Relaxed structures from a DFT study of SF6 adsorbed on TiN(111), with a full layer of O in the places of the next N

They can include metastable forms and reference structures, such as a clean host or a free molecule. Learned potentials proposed many of the starting structures, and made any amorphous part.

A slab (F6N36O24STi48), relaxed in vdW-DF2 with the first 48 atoms held:
115
Lattice="10.6041 0 0 -5.3021 9.1834 0 0 0 30.744" pbc="T T F"
O 1.768 0 5.124
O 7.069 0 5.124
O -0.883 1.531 5.124
O 4.418 1.531 5.124
O 1.768 3.061 5.124
O 7.069 3.061 5.124
O -0.883 4.592 5.124
O 4.418 4.592 5.124
O -3.535 6.122 5.124
O 1.768 6.122 5.124
O -0.883 7.653 5.124
O 4.418 7.653 5.124
Ti 3.534 0 6.098
Ti 8.837 0 6.098
Ti 0.883 1.531 6.098
Ti 6.186 1.531 6.098
Ti -1.768 3.061 6.098
Ti 3.534 3.061 6.098
Ti 0.883 4.592 6.098
Ti 6.186 4.592 6.098
Ti -1.768 6.122 6.098
Ti 3.534 6.122 6.098
Ti -4.418 7.653 6.098
Ti 0.883 7.653 6.098
N 0 0 7.348
N 5.302 0 7.348
N 2.651 1.531 7.348
N 7.953 1.531 7.348
N 0 3.061 7.348
N 5.302 3.061 7.348
N -2.651 4.592 7.348
N 2.651 4.592 7.348
N 0 6.122 7.348
N 5.302 6.122 7.348
N -2.651 7.653 7.348
N 2.651 7.653 7.348
Ti 1.768 0 8.597
Ti 7.069 0 8.597
Ti -0.883 1.531 8.597
Ti 4.418 1.531 8.597
Ti 1.768 3.061 8.597
Ti 7.069 3.061 8.597
Ti -0.883 4.592 8.597
Ti 4.418 4.592 8.597
Ti -3.535 6.122 8.597
Ti 1.768 6.122 8.597
Ti -0.883 7.653 8.597
Ti 4.418 7.653 8.597
N 3.544 0.023 9.844
N 6.192 1.524 9.839
N 0.899 1.55 9.845
N 3.539 3.07 9.837
N 0.875 4.594 9.84
N 6.18 4.604 9.847
N -1.797 6.123 9.842
N 3.547 6.124 9.848
N 0.884 7.652 9.85
N 3.55 9.158 9.843
N -1.768 3.061 9.85
N -4.419 7.653 9.852
Ti 0.05 0.032 11.048
Ti -2.65 7.71 11.044
Ti 5.316 0.015 11.108
Ti 7.978 1.457 11.051
Ti 2.686 1.592 11.102
Ti 0.005 3.081 11.111
Ti 5.382 3.073 11.096
Ti 7.89 4.605 11.147
Ti 2.621 4.668 11.097
Ti -0.078 6.109 11.053
Ti 2.694 7.606 11.149
Ti 5.262 6.055 11.219
N 4.374 4.513 12.205
N 1.779 0.021 12.31
N -0.861 1.52 12.34
N 4.435 1.559 12.347
N 7.125 2.976 12.282
N -0.91 4.6 12.349
N 1.664 6.129 12.282
N -3.525 6.202 12.3
N -0.904 7.668 12.339
N 4.482 7.701 12.301
N 1.787 9.165 12.35
N 1.784 3.089 12.351
Ti 3.618 3.205 13.484
Ti 6.223 1.565 13.581
Ti 8.755 3.107 13.586
Ti 0.898 4.642 13.587
Ti -1.802 6.105 13.588
Ti 6.083 7.475 13.623
Ti 0.967 7.606 13.59
Ti 3.539 9.147 13.59
Ti 0.868 1.526 13.807
Ti -1.761 9.156 13.783
O 2.646 1.506 14.513
O 7.961 1.529 14.532
O -0.005 3.048 14.516
O -0.006 6.129 14.532
O -2.671 7.673 14.545
O -5.274 9.178 14.548
O -0.014 9.177 14.521
O 7.865 4.629 14.631
O 2.649 4.679 14.638
O 2.727 7.598 14.632
O 5.37 3.091 14.655
O 5.347 6.202 14.885
Ti 6.196 4.453 15.609
Ti 3.407 6.06 15.615
F 4.559 4.839 16.737
F 1.96 3.005 16.977
F 4.063 1.846 17.14
F 6.973 3.863 17.105
F 2.508 6.454 17.107
S 3.004 2.352 18.306
F 4.064 1.695 19.511
